Relaxed point defects in SrLaInS3Se (Pmc21)

Each is one defect in a periodic cell, named by the atoms that it adds and removes. Nearby atoms may have rearranged, and its site needn't be the most stable one. Unless it was free, the lattice is the bulk crystal's, which may come from another functional.

La in place of one S atom (In12La13S35Se12Sr12, charge +3), loosely relaxed in r2SCAN+rVV10:
84
Lattice="0 0 11.6082 12.2076 0 0 0 14.7131 0" pbc="T T T"
S 8.116 14.172 0.141
S 4.614 14.364 0.331
S 11.588 14.379 0.375
In 8.157 9.383 0.545
In 4.333 9.212 0.61
In 11.991 9.327 0.626
S 8.144 5.131 0.765
S 0.045 5.21 0.765
S 4.05 5.201 0.766
La 8.137 2.342 1.249
La 4.174 2.398 1.324
La 12.084 2.418 1.331
Se 1.98 11.503 1.388
Se 6.058 11.143 1.467
Se 10.14 11.172 1.49
S 2.025 0.941 2.487
La 6.143 6.074 2.62
La 10.152 6.09 2.607
La 2.042 5.984 2.714
S 4.05 8.135 2.846
S 0.037 8.158 2.828
S 8.143 8.176 2.806
S 6.16 1.072 2.946
S 10.107 1.087 2.962
Sr 8.145 13.506 3.104
Sr 4.11 13.594 3.185
Sr 12.156 13.623 3.224
Se 0.003 4.038 3.998
Se 4.07 4.021 4.004
Se 8.144 4.112 3.975
Sr 2.042 9.653 4.3
Sr 6.124 9.671 4.335
Sr 10.171 9.673 4.343
S 2.033 12.435 4.96
S 6.128 12.483 5.022
S 10.156 12.48 5.036
In 6.059 1.869 5.291
In 10.202 1.881 5.301
S 6.176 6.922 5.547
S 10.123 6.927 5.545
S 2.046 6.727 5.604
S 0.106 0.637 5.922
S 3.951 0.634 5.917
S 8.135 0.633 6.044
In 2.036 2.581 6.028
In 4.254 5.482 6.232
In 12.045 5.486 6.234
In 8.151 5.399 6.29
S 4.067 9.691 6.447
S 0.016 9.698 6.461
S 8.146 9.702 6.501
La 0.001 12.547 6.968
La 4.078 12.545 6.952
La 8.141 12.512 7.031
Se 6.04 3.603 7.298
Se 10.245 3.615 7.301
La 2.045 8.51 8.041
La 6.144 8.598 8.233
La 10.156 8.609 8.25
S 0.021 6.525 8.572
S 4.07 6.52 8.567
S 8.152 6.543 8.581
S 6.124 13.839 8.59
S 10.162 13.837 8.601
Sr 4.251 1.332 8.832
Sr 12.008 1.364 8.816
S 2.046 13.581 8.805
Sr 8.133 1.332 8.978
Se 4.472 10.811 9.645
Se 11.877 10.79 9.69
Se 8.161 10.802 9.766
Sr 6.119 5.173 10.224
Sr 10.176 5.192 10.239
Sr 2.047 5.378 10.329
In 2.081 11.111 10.398
Se 2.022 2.379 10.64
S 6.134 2.417 10.859
S 10.13 2.431 10.852
In 6.236 12.757 10.894
In 10.001 12.759 10.897
S 2.077 8.441 11.12
S 6.212 7.929 11.244
S 10.134 7.953 11.273
La 1.991 14.188 11.558

La in place of one S atom (In12La13S35Se12Sr12, charge +5), relaxed in r2SCAN+rVV10:
84
Lattice="0 0 11.6082 12.2076 0 0 0 14.7131 0" pbc="T T T"
S 8.14 14.08 0.174
S 4.17 14.189 0.162
S 12.108 14.188 0.164
In 8.139 9.32 0.596
S 4.092 5.071 0.67
S 12.182 5.069 0.668
In 4.153 9.379 0.691
In 12.12 9.378 0.694
S 8.136 5.07 0.803
La 4.074 2.271 1.225
La 12.206 2.27 1.224
La 8.139 2.257 1.26
Se 2.031 11.211 1.303
Se 6.083 11.143 1.597
Se 10.182 11.14 1.595
La 2.031 6.068 2.287
La 6.093 6.06 2.591
La 10.179 6.06 2.589
S 6.1 0.941 2.846
S 2.036 0.97 2.819
S 10.181 0.949 2.851
S 8.135 8.116 2.886
S 0.116 8.094 3.039
S 3.943 8.091 3.045
Sr 4.111 13.485 3.117
Sr 12.167 13.487 3.12
Sr 8.14 13.38 3.151
Se 0.124 4.225 3.98
Se 3.939 4.214 3.973
Se 8.128 3.864 4.141
Sr 2.031 10.048 4.089
Sr 6.088 9.545 4.468
Sr 10.183 9.546 4.469
In 2.041 1.947 5.131
S 6.076 12.36 5.097
S 10.204 12.361 5.101
S 2.036 12.652 5.063
In 6.224 1.807 5.188
In 10.065 1.805 5.196
S 6.089 6.75 5.631
S 10.164 6.754 5.621
S 8.141 0.448 6.011
S 0 0.694 5.989
S 4.081 0.696 5.988
La 2.053 7.169 6.254
In 4.553 4.898 6.441
In 11.717 4.923 6.438
In 8.132 5.404 6.386
S 0.306 9.503 6.542
S 3.767 9.509 6.544
S 8.135 9.585 6.592
La 0 12.481 7.027
La 4.075 12.484 7.026
Se 2.041 3.83 7.119
La 8.139 12.397 7.105
Se 6.283 3.369 7.47
Se 10.006 3.371 7.465
S 0.17 6.625 8.408
S 3.9 6.629 8.418
La 6.088 8.642 8.403
La 10.186 8.642 8.4
S 6.096 13.754 8.644
S 10.184 13.756 8.64
S 8.138 6.59 8.677
S 2.036 13.745 8.666
Sr 4.111 1.246 8.984
Sr 12.168 1.245 8.982
Sr 8.139 1.138 9.072
La 2.031 9.263 9.061
Se 8.138 10.708 9.845
Se 4.332 10.831 9.799
Se 11.939 10.83 9.799
Sr 2.034 5.128 10.147
Sr 6.114 5.137 10.229
Sr 10.16 5.135 10.228
S 2.035 2.308 10.814
S 6.118 2.316 10.896
S 10.16 2.314 10.896
In 6.155 12.707 10.978
In 10.126 12.708 10.975
In 2.036 13.159 11.091
S 6.061 7.914 11.431
S 10.217 7.912 11.429
S 2.035 7.934 11.495

La in place of one S atom (In12La13S35Se12Sr12, charge -1), relaxed in r2SCAN+rVV10:
84
Lattice="0 0 11.6082 12.2076 0 0 0 14.7131 0" pbc="T T T"
S 8.158 14.21 0.19
S 4.599 14.337 0.408
S 11.74 14.335 0.359
In 4.197 9.437 0.592
In 8.117 9.444 0.622
In 12.06 9.429 0.587
S 0.052 5.193 0.71
S 4.033 5.202 0.753
S 8.128 5.157 0.762
Se 2.029 11.287 1.185
La 4.149 2.354 1.288
La 8.152 2.369 1.252
La 12.162 2.352 1.269
Se 10.118 11.198 1.631
Se 6.153 11.205 1.669
S 2.037 0.804 2.417
La 10.15 6.131 2.55
La 2.034 5.974 2.696
La 6.092 6.069 2.675
S 0.037 8.179 2.801
S 4.003 8.173 2.807
S 6.206 1.049 2.894
S 10.127 1.051 2.882
S 8.114 8.162 2.876
Sr 8.147 13.478 3.186
Sr 12.161 13.561 3.231
Sr 4.145 13.591 3.26
Se 4.149 3.938 3.885
Se 12.098 4.042 3.864
Se 8.179 4.066 3.978
Sr 2.016 9.63 4.357
Sr 6.083 9.591 4.448
Sr 10.157 9.647 4.397
S 2.054 12.416 4.995
S 6.114 12.431 5.122
S 10.17 12.433 5.107
In 10.177 1.883 5.239
In 6.155 2.039 5.201
S 1.944 6.682 5.511
S 10.065 6.893 5.517
S 5.92 6.76 5.593
S 12.206 0.535 5.828
S 4.112 0.663 5.849
In 2.049 2.472 5.769
S 8.145 0.588 5.944
In 12.001 5.464 6.174
In 8.004 5.53 6.265
S 12.17 9.708 6.548
In 3.966 4.981 6.643
S 4.053 9.723 6.56
S 8.141 9.697 6.552
La 0.032 12.542 7.074
La 8.144 12.524 7.09
La 4.06 12.561 7.092
Se 10.355 3.606 7.269
Se 6.536 3.519 7.432
La 2.031 8.288 7.925
La 6.124 8.7 8.382
La 10.136 8.693 8.366
S 2.064 14.082 8.508
S 12.151 6.47 8.56
S 8.154 6.619 8.613
S 6.14 13.945 8.618
S 10.163 13.918 8.606
Sr 12.072 1.422 8.691
Sr 4.291 1.551 8.655
S 4.141 6.723 8.785
Sr 8.181 1.351 8.937
In 2.024 10.806 9.821
Se 8.132 10.79 9.776
Se 11.548 11.008 9.833
Se 4.707 11.046 9.862
Sr 10.148 5.205 10.231
Sr 6.13 5.234 10.252
Sr 2.063 5.35 10.28
Se 2.063 2.336 10.613
S 10.171 2.425 10.839
S 6.146 2.434 10.857
S 1.984 8.34 11.009
In 6.282 12.807 10.979
In 10.029 12.817 10.966
La 2.082 13.899 11.308
S 6.142 8.013 11.384
S 10.125 7.986 11.374

La in place of one S atom (In12La13S35Se12Sr12, charge -3), loosely relaxed in r2SCAN+rVV10:
84
Lattice="0 0 11.6082 12.2076 0 0 0 14.7131 0" pbc="T T T"
S 8.142 14.223 0.208
S 4.555 14.334 0.378
S 11.729 14.333 0.374
In 4.201 9.447 0.59
In 8.142 9.45 0.648
In 12.083 9.447 0.588
S 0.063 5.214 0.729
S 4.015 5.216 0.726
S 8.141 5.168 0.777
Se 2.042 11.317 1.228
La 4.147 2.361 1.255
La 8.141 2.377 1.272
La 12.13 2.356 1.256
Se 6.161 11.212 1.668
Se 10.119 11.214 1.67
S 2.037 0.828 2.44
La 6.103 6.086 2.646
La 10.182 6.09 2.639
La 2.04 5.97 2.732
S 0.054 8.193 2.789
S 4.027 8.191 2.791
S 6.18 1.028 2.873
S 10.097 1.025 2.872
S 8.14 8.151 2.9
Sr 8.139 13.478 3.198
Sr 4.136 13.583 3.248
Sr 12.141 13.583 3.246
Se 4.293 3.946 3.797
Se 11.988 3.944 3.799
Se 8.143 4.028 3.978
Sr 2.041 9.67 4.319
Sr 6.108 9.562 4.46
Sr 10.178 9.567 4.455
S 2.034 12.454 5.009
S 6.115 12.394 5.104
S 10.161 12.396 5.107
In 6.152 2.029 5.202
In 10.138 2.026 5.201
In 2.042 2.366 5.394
S 2.038 6.831 5.393
S 6.012 6.731 5.593
S 10.276 6.737 5.594
S 4.179 0.57 5.859
S 8.142 0.576 5.895
S 12.109 0.567 5.853
In 8.144 5.524 6.295
In 0.175 5.003 6.534
In 3.892 4.993 6.535
S 8.141 9.696 6.571
S 4.089 9.753 6.556
S 12.195 9.755 6.555
La 8.138 12.54 7.078
La 0.01 12.579 7.086
La 4.056 12.576 7.085
Se 6.356 3.521 7.435
Se 9.932 3.511 7.434
La 2.038 8.228 7.817
La 6.12 8.697 8.381
La 10.163 8.693 8.375
S 2.035 14.116 8.485
Sr 4.262 1.543 8.628
Sr 12.014 1.536 8.631
S 8.143 6.648 8.649
S 6.131 13.947 8.618
S 10.142 13.944 8.621
S 4.157 6.689 8.755
S 12.129 6.694 8.763
Sr 8.137 1.392 8.902
In 2.035 10.746 9.716
Se 8.137 10.822 9.789
Se 4.697 11.066 9.87
Se 11.58 11.057 9.871
Sr 6.133 5.232 10.25
Sr 10.151 5.232 10.251
Sr 2.037 5.382 10.265
Se 2.037 2.351 10.598
S 6.136 2.433 10.858
S 10.142 2.432 10.856
S 2.044 8.377 11.015
In 6.279 12.826 10.978
In 10.006 12.824 10.982
La 2.04 13.864 11.27
S 6.162 8.031 11.381
S 10.12 8.029 11.388

La in place of one S atom (In12La13S35Se12Sr12, charge +2, atomic moments summing to 0.6 μB), loosely relaxed in r2SCAN+rVV10:
84
Lattice="0 0 11.6082 12.2076 0 0 0 14.7131 0" pbc="T T T"
S 4.08 14.136 0.109
S 8.111 14.093 0.139
S 12.18 14.135 0.143
S 12.1 5.079 0.648
In 8.089 9.341 0.6
In 4.03 9.422 0.624
In 12.098 9.355 0.64
S 4.014 5.087 0.739
S 8.085 5.069 0.766
La 12.163 2.24 1.219
La 8.118 2.244 1.252
La 4.036 2.267 1.27
Se 2.006 11.202 1.51
Se 6.016 11.149 1.588
Se 10.134 11.174 1.588
La 1.859 5.998 2.385
La 10.097 6.033 2.581
La 6.058 6.051 2.597
S 6.084 0.843 2.786
S 2.034 0.891 2.815
S 10.129 0.897 2.842
S 8.072 8.144 2.85
S 12.16 8.107 2.923
Sr 4.066 13.389 3.039
S 3.895 8.064 3.09
Sr 8.152 13.372 3.104
Sr 12.164 13.457 3.119
Se 12.118 3.848 3.83
Se 7.91 3.855 4.026
Se 3.807 4.167 3.991
Sr 1.865 9.859 4.293
Sr 6.11 9.612 4.444
Sr 10.103 9.55 4.477
In 6.4 1.754 5.108
In 1.953 1.961 5.1
In 10.286 2.001 5.147
S 6.077 12.445 5.067
S 10.185 12.363 5.075
S 2.062 12.57 5.064
S 10.092 6.802 5.467
S 6.254 6.741 5.558
La 3.578 6.864 5.768
S 0.013 0.553 5.93
S 8.327 0.513 5.979
S 4.183 0.862 6.005
In 0.232 5.846 6.077
In 8.29 5.341 6.424
S 3.893 9.614 6.538
S 0.076 9.617 6.595
S 8.069 9.67 6.627
In 4.32 4.05 6.719
La 4.07 12.527 7.019
La 12.197 12.469 7.035
La 8.134 12.461 7.054
Se 10.351 3.663 7.234
Se 1.949 3.345 7.488
Se 6.593 3.375 7.552
La 6.064 8.715 8.505
La 10.14 8.709 8.469
S 3.965 6.682 8.6
S 2.017 13.783 8.623
S 6.091 13.772 8.628
S 8.085 6.667 8.681
S 12.191 6.759 8.709
La 1.928 8.877 8.738
S 10.182 13.729 8.66
Sr 12.168 1.278 8.938
Sr 8.161 1.157 9.044
Sr 4.048 1.202 9.071
Se 4.067 10.841 9.825
Se 8.051 10.785 9.88
Se 12.104 10.833 9.892
Sr 10.116 5.146 10.148
Sr 1.969 5.163 10.162
Sr 6.056 5.168 10.244
S 2.016 2.321 10.902
S 6.07 2.314 10.916
S 10.132 2.314 10.851
In 6.102 12.719 10.964
In 10.16 12.753 11.014
In 2.017 12.854 10.983
S 10.113 7.956 11.409
S 2.007 7.968 11.524
S 5.994 7.958 11.457

La in place of one S atom (In12La13S35Se12Sr12, charge +4, atomic moments summing to 0.5 μB), loosely relaxed in r2SCAN+rVV10:
84
Lattice="0 0 11.6082 12.2076 0 0 0 14.7131 0" pbc="T T T"
S 4.148 14.176 0.145
S 12.132 14.175 0.145
S 8.14 14.071 0.161
In 8.14 9.325 0.61
S 4.105 5.054 0.694
S 12.172 5.052 0.698
In 4.127 9.389 0.662
In 12.151 9.387 0.666
S 8.136 5.065 0.818
La 0.001 2.259 1.216
La 4.068 2.26 1.219
La 8.138 2.248 1.257
Se 2.031 11.239 1.354
Se 6.076 11.15 1.597
Se 10.193 11.148 1.596
La 2.037 6.064 2.328
La 6.087 6.068 2.605
La 10.19 6.065 2.608
S 6.095 0.935 2.837
S 10.185 0.943 2.843
S 2.034 0.984 2.829
S 8.137 8.122 2.895
S 0.114 8.098 3.045
S 3.948 8.098 3.048
Sr 8.138 13.382 3.138
Sr 4.099 13.483 3.114
Sr 12.176 13.486 3.115
Se 0.131 4.243 4.037
Se 3.961 4.215 4.019
Se 8.14 3.847 4.139
Sr 2.031 10.047 4.113
Sr 6.084 9.555 4.473
Sr 10.186 9.559 4.473
In 2.038 1.985 5.145
S 6.07 12.379 5.095
S 10.205 12.382 5.096
S 2.034 12.657 5.074
In 6.21 1.829 5.178
In 10.07 1.826 5.19
S 6.122 6.755 5.631
S 10.131 6.765 5.626
S 8.137 0.467 5.999
S 4.078 0.701 5.977
S 12.206 0.701 5.98
La 2.042 7.095 6.041
In 8.134 5.402 6.404
In 4.563 4.942 6.496
In 11.707 4.974 6.5
S 0.264 9.507 6.51
S 3.799 9.511 6.513
S 8.132 9.616 6.603
La 0.003 12.446 7.037
La 4.065 12.449 7.038
La 8.139 12.418 7.092
Se 2.05 3.835 7.158
Se 6.299 3.374 7.474
Se 9.998 3.376 7.474
S 3.927 6.626 8.444
La 6.08 8.651 8.415
La 10.19 8.661 8.415
S 0.136 6.631 8.453
S 6.084 13.749 8.636
S 2.033 13.779 8.636
S 10.192 13.751 8.634
S 8.138 6.606 8.695
La 2.031 9.031 8.873
Sr 12.17 1.25 8.971
Sr 4.105 1.252 8.968
Sr 8.137 1.13 9.07
Se 4.25 10.808 9.799
Se 12.024 10.809 9.8
Se 8.135 10.735 9.866
Sr 2.034 5.141 10.178
Sr 6.113 5.148 10.241
Sr 10.162 5.148 10.244
S 2.034 2.31 10.811
S 6.117 2.312 10.891
S 10.157 2.311 10.891
In 6.137 12.693 10.968
In 10.144 12.693 10.967
In 2.038 13.075 11.035
S 6.062 7.926 11.438
S 10.218 7.927 11.437
S 2.038 7.952 11.516

La in place of one Se atom (In12La13S36Se11Sr12, charge +1), relaxed in r2SCAN+rVV10:
84
Lattice="0 0 11.6082 12.2076 0 0 0 14.7131 0" pbc="T T T"
S 0.089 14.161 0.134
S 4.049 14.159 0.088
S 8.182 14.103 0.182
In 8.067 9.287 0.593
In 4.11 9.363 0.678
In 12.17 9.421 0.703
S 0.018 5.01 0.759
S 3.99 4.962 0.822
S 8.119 5.027 0.789
La 4.193 2.143 1.302
La 8.139 2.213 1.331
La 12.148 2.225 1.418
Se 2.045 11.204 1.624
Se 6.076 11.173 1.572
Se 10.213 11.185 1.586
La 10.147 6.021 2.559
S 2.074 0.855 2.729
La 1.996 5.957 2.665
La 6.108 5.983 2.653
S 6.155 0.765 2.808
S 8.103 8.144 2.846
S 10.213 0.841 2.887
S 4.062 8.056 2.912
S 12.183 8.113 3.005
Sr 0.049 13.345 3.074
Sr 4.107 13.334 3.117
Sr 8.155 13.338 3.127
Se 4.506 3.746 3.828
Se 12.114 3.988 3.929
Se 8.281 3.806 4.099
Sr 2.096 9.576 4.449
Sr 10.049 9.658 4.406
Sr 6.095 9.385 4.587
S 6.139 12.233 5.045
In 2.419 1.923 5.106
In 6.215 1.94 5.138
S 2.051 12.401 5.079
S 10.217 12.436 5.073
In 10.146 1.895 5.242
S 9.791 6.82 5.384
S 2.059 6.584 5.534
S 6.098 6.569 5.669
S 4.324 0.402 5.932
S 8.151 0.5 5.951
In 12.026 7.204 6.018
S 12.202 0.738 6.161
In 8.095 5.205 6.545
In 4.186 4.94 6.62
S 12.158 9.648 6.618
S 4.025 9.614 6.656
S 8.168 9.631 6.692
La 0.93 4.076 6.788
La 8.132 12.436 7.027
La 0.022 12.616 7.001
La 4.112 12.437 7.056
Se 6.36 3.35 7.545
Se 10.182 3.489 7.472
S 12.206 6.612 8.543
La 6.09 8.633 8.513
La 2.1 8.799 8.617
S 8.17 6.599 8.749
La 10.098 8.78 8.684
S 6.161 13.701 8.686
S 10.118 13.656 8.683
S 2.075 13.752 8.652
Sr 4.201 1.221 8.839
S 4.034 6.731 8.804
Sr 8.19 1.236 8.987
Sr 12.058 1.046 9.136
S 1.927 2.925 9.253
Se 8.108 10.738 9.932
Se 4.068 10.793 9.906
Se 12.2 10.829 9.885
Sr 10.198 5.076 10.23
Sr 6.059 5.098 10.268
Sr 2.049 5.442 10.413
S 6.135 2.247 10.914
S 10.178 2.271 11
In 2.086 12.685 10.968
In 6.128 12.787 11.04
In 10.219 12.777 11.042
S 6.056 7.896 11.431
S 10.207 7.911 11.492
S 1.985 8.071 11.53

La in place of one Se atom (In12La13S36Se11Sr12, charge +3), loosely relaxed in r2SCAN+rVV10:
84
Lattice="0 0 11.6082 12.2076 0 0 0 14.7131 0" pbc="T T T"
S 4.006 14.192 0.131
S 0.067 14.121 0.168
S 8.15 14.085 0.208
In 8.113 9.279 0.604
S 0.086 4.953 0.744
In 4.136 9.35 0.706
In 0.014 9.398 0.707
S 4.048 4.933 0.763
S 8.161 5.02 0.796
La 8.15 2.205 1.33
La 4.201 2.165 1.396
La 12.111 2.175 1.431
Se 10.233 11.137 1.606
Se 2.049 11.167 1.614
Se 6.075 11.167 1.589
La 10.198 6.033 2.546
La 2.065 5.908 2.599
La 6.145 6.036 2.578
S 2.066 0.903 2.789
S 6.142 0.816 2.859
S 10.161 0.764 2.882
S 4.077 8.038 2.941
S 8.142 8.146 2.86
S 0.073 8.046 3.091
Sr 0.038 13.32 3.078
Sr 8.13 13.307 3.14
Sr 4.086 13.369 3.141
Se 11.893 3.882 3.873
Se 4.31 4.003 3.97
Se 8.103 3.795 4.156
Sr 2.152 9.646 4.413
Sr 10.111 9.619 4.44
Sr 6.12 9.505 4.519
S 6.116 12.301 5.083
S 2.034 12.444 5.095
S 10.209 12.422 5.094
In 6.193 1.924 5.181
In 10.045 1.872 5.176
In 2.354 1.997 5.176
S 9.971 6.75 5.427
S 2.114 6.145 5.511
S 6.318 6.777 5.601
S 4.264 0.461 5.949
S 8.104 0.507 6.024
In 0.009 7.225 6.063
S 12.105 0.828 6.24
In 4.442 5.4 6.412
In 8.148 5.239 6.563
S 0.077 9.636 6.617
S 4.023 9.587 6.656
S 8.203 9.631 6.687
La 0.456 3.916 6.754
La 0.003 12.649 7.011
La 4.1 12.442 7.064
La 8.129 12.432 7.06
Se 5.998 3.51 7.448
Se 9.863 3.419 7.564
S 0.043 6.595 8.546
La 6.136 8.676 8.505
S 4.068 6.62 8.64
La 10.139 8.759 8.674
La 2.116 8.863 8.694
S 10.108 13.642 8.727
S 2.069 13.737 8.675
S 6.132 13.686 8.71
S 8.176 6.618 8.764
Sr 4.157 1.201 8.895
Sr 8.137 1.186 9.043
S 1.889 2.97 8.966
Sr 12.078 0.99 9.223
Se 8.141 10.705 9.943
Se 0.006 10.811 9.884
Se 4.105 10.8 9.931
Sr 6.106 5.081 10.261
Sr 10.222 5.076 10.254
Sr 2.083 5.377 10.34
S 6.109 2.24 10.935
S 10.168 2.257 10.997
In 2.073 12.685 10.989
In 10.178 12.734 11.071
In 6.077 12.813 11.075
S 6.069 7.882 11.434
S 10.272 7.888 11.519
S 2.04 8.011 11.537

La in place of one Se atom (In12La13S36Se11Sr12, charge +5), loosely relaxed in r2SCAN+rVV10:
84
Lattice="0 0 11.6082 12.2076 0 0 0 14.7131 0" pbc="T T T"
S 0.011 14.009 0.043
S 4.01 14.191 0.096
S 8.208 14.221 0.155
In 4.049 9.383 0.598
In 8.096 9.353 0.568
In 12.147 9.439 0.621
S 4.038 5.095 0.689
S 8.094 5.12 0.697
La 12.17 1.923 1.069
La 8.142 2.305 1.222
La 4.053 2.285 1.287
Se 2.028 11.147 1.545
Se 6.109 11.213 1.516
Se 10.13 11.179 1.527
La 2.074 6.302 2.323
La 6.038 6.112 2.521
La 10.015 6.239 2.492
S 12.203 4.353 2.578
S 6.104 0.909 2.797
S 10.189 0.929 2.875
S 4.065 8.214 2.882
S 8.015 8.227 2.86
S 12.134 8.173 2.856
Sr 4.172 13.256 2.915
S 1.997 0.961 3.005
Sr 12.149 13.249 2.974
Sr 8.138 13.411 3.105
Se 4.131 3.952 3.969
Se 8.147 3.986 3.953
Sr 10.085 9.684 4.429
Sr 1.976 9.476 4.497
Sr 6.055 9.63 4.495
In 6.087 2.11 5.021
In 9.791 2.077 5.05
La 1.283 3.264 4.96
S 2.085 12.381 5.013
S 6.106 12.434 5.064
S 10.213 12.484 5.072
S 1.832 6.288 5.3
In 2.208 0.115 5.4
S 9.88 6.899 5.389
S 5.899 6.811 5.475
S 8.041 0.665 5.998
S 12.166 0.657 5.967
S 4.395 0.524 6.175
In 7.89 5.558 6.28
In 4.118 5.27 6.501
In 11.886 6.086 6.457
S 3.965 9.63 6.611
S 12.167 9.587 6.597
S 8.087 9.72 6.632
Se 10.875 3.645 6.9
La 8.155 12.528 7.017
La 4.178 12.402 7.141
La 12.159 12.444 7.101
Se 6.328 3.612 7.297
Se 2.471 3.431 7.593
La 6.066 8.751 8.47
La 10.089 8.829 8.534
S 2.047 13.794 8.542
S 4.023 6.706 8.619
S 8.096 6.664 8.585
La 2.006 8.82 8.574
S 10.186 13.842 8.618
S 6.149 13.738 8.727
S 12.153 6.713 8.799
Sr 0.072 1.348 8.865
Sr 8.101 1.263 8.991
Sr 4.095 1.229 9.074
Se 12.167 10.818 9.837
Se 3.996 10.813 9.875
Se 8.151 10.819 9.88
Sr 2.101 5.143 10.085
Sr 10.015 5.209 10.094
Sr 6.05 5.172 10.169
S 10.213 2.448 10.747
S 2.005 2.378 10.919
S 6.094 2.354 10.901
In 2.08 12.698 10.913
In 10.104 12.728 10.915
In 6.145 12.905 11.089
S 1.93 7.908 11.42
S 10.184 7.892 11.445
S 6.051 7.974 11.376

La in place of one Se atom (In12La13S36Se11Sr12, charge -1), loosely relaxed in r2SCAN+rVV10:
84
Lattice="0 0 11.6082 12.2076 0 0 0 14.7131 0" pbc="T T T"
S 0.063 14.104 0.113
S 4.039 14.148 0.109
S 8.18 14.106 0.174
In 8.073 9.38 0.507
In 4.119 9.354 0.641
In 0.014 9.405 0.684
S 8.116 5.018 0.797
S 0.075 5.069 0.766
S 4.135 5.072 0.87
La 0.054 2.238 1.276
La 4.092 2.213 1.265
La 8.15 2.19 1.332
Se 2.052 11.182 1.623
Se 6.073 11.217 1.564
Se 10.265 11.198 1.593
La 10.129 6.076 2.476
La 2.076 5.984 2.713
S 8.083 8.262 2.69
S 6.114 0.773 2.803
S 2.065 0.868 2.837
La 6.163 5.952 2.8
S 10.246 0.837 2.851
S 4.128 8.104 2.889
S 12.184 8.103 3.026
Sr 0.058 13.37 3.086
Sr 4.09 13.357 3.124
Sr 8.151 13.361 3.124
Se 12.046 3.964 3.842
Se 4.35 3.789 3.908
Se 8.172 3.689 4.094
Sr 10.044 9.673 4.369
Sr 2.112 9.534 4.474
Sr 6.138 9.361 4.61
S 9.194 6.882 5.018
S 6.143 12.233 5.049
In 6.169 1.95 5.124
S 2.045 12.37 5.1
S 10.211 12.436 5.077
In 2.29 1.947 5.238
In 10.154 1.851 5.212
S 2.202 6.688 5.503
S 5.935 6.537 5.77
In 11.675 6.995 5.808
S 8.133 0.494 5.945
S 4.277 0.439 5.979
S 12.154 0.605 6.148
In 8.041 5.205 6.504
La 0.785 4.426 6.574
S 12.143 9.545 6.585
In 4.046 4.958 6.722
S 4.06 9.624 6.658
S 8.2 9.67 6.709
La 0.016 12.506 7.046
La 8.146 12.469 7.045
La 4.115 12.443 7.065
Se 10.187 3.514 7.431
Se 6.346 3.344 7.56
La 6.113 8.644 8.498
La 2.088 8.671 8.555
La 10.184 8.73 8.648
S 2.075 13.777 8.639
S 0.137 6.547 8.717
S 8.225 6.597 8.712
S 6.15 13.736 8.704
S 10.16 13.71 8.691
Sr 4.174 1.246 8.927
S 4.095 6.73 8.859
Sr 8.191 1.264 8.962
Sr 12.141 1.096 9.112
Se 0.04 10.791 9.838
Se 4.053 10.807 9.876
Se 8.207 10.79 9.884
Sr 10.246 5.113 10.245
Sr 6.129 5.133 10.281
Sr 2.154 5.289 10.414
S 2.057 2.419 10.65
S 6.143 2.27 10.927
S 10.182 2.288 10.946
In 2.087 12.683 10.961
In 10.2 12.751 11.026
In 6.094 12.81 11.053
S 6.089 7.964 11.339
S 10.241 7.942 11.465
S 2.022 8.022 11.519

La in place of one Se atom (In12La13S36Se11Sr12, charge +2, atomic moments summing to 0.6 μB), loosely relaxed in r2SCAN+rVV10:
84
Lattice="0 0 11.6082 12.2076 0 0 0 14.7131 0" pbc="T T T"
S 4.018 14.175 0.107
S 0.086 14.141 0.152
S 8.171 14.092 0.188
In 8.092 9.282 0.581
In 4.116 9.356 0.686
In 12.196 9.406 0.686
S 4.007 4.949 0.792
S 0.058 4.984 0.772
S 8.142 5.022 0.795
La 8.149 2.205 1.332
La 4.19 2.157 1.351
La 12.122 2.205 1.442
Se 2.055 11.182 1.618
Se 6.07 11.172 1.573
Se 10.228 11.167 1.593
La 6.129 6.018 2.597
La 10.162 6.03 2.566
La 2.04 5.887 2.68
S 6.15 0.779 2.825
S 2.066 0.899 2.784
S 8.124 8.158 2.837
S 10.188 0.794 2.891
S 4.061 8.035 2.922
S 0.041 8.072 3.045
Sr 0.051 13.33 3.07
Sr 8.144 13.315 3.125
Sr 4.09 13.358 3.132
Se 4.451 3.847 3.884
Se 11.99 3.952 3.912
Se 8.208 3.782 4.136
Sr 2.134 9.615 4.427
Sr 10.079 9.653 4.415
Sr 6.106 9.463 4.531
In 6.19 1.932 5.141
S 6.126 12.278 5.065
S 2.04 12.424 5.09
S 10.218 12.443 5.087
In 10.079 1.866 5.215
In 2.41 2.006 5.158
S 9.84 6.821 5.416
S 2.169 6.279 5.597
S 6.268 6.699 5.607
S 4.282 0.433 5.941
In 12.14 7.206 5.909
S 8.107 0.507 6
S 12.162 0.829 6.212
In 4.416 5.256 6.487
In 8.149 5.214 6.556
S 0.022 9.634 6.603
S 4.032 9.589 6.645
S 8.176 9.638 6.68
La 0.616 3.994 6.793
La 8.133 12.435 7.048
La 0.015 12.626 7.013
La 4.106 12.431 7.062
Se 6.147 3.437 7.491
Se 9.985 3.443 7.54
S 0.015 6.582 8.498
La 6.116 8.659 8.512
La 10.133 8.743 8.639
La 2.099 8.803 8.627
S 4.07 6.644 8.713
S 2.075 13.747 8.659
S 6.145 13.69 8.699
S 10.114 13.663 8.702
S 8.167 6.605 8.759
Sr 4.183 1.199 8.876
Sr 8.153 1.219 9.015
S 1.923 2.964 9.072
Sr 12.08 1.011 9.197
Se 8.14 10.714 9.924
Se 0.002 10.816 9.863
Se 4.077 10.79 9.903
Sr 6.081 5.091 10.272
Sr 10.219 5.092 10.255
Sr 2.052 5.418 10.38
S 6.123 2.247 10.929
S 10.179 2.269 11.001
In 2.08 12.671 10.969
In 10.206 12.752 11.047
In 6.099 12.807 11.06
S 6.056 7.888 11.431
S 10.239 7.903 11.493
S 2.019 8.052 11.506
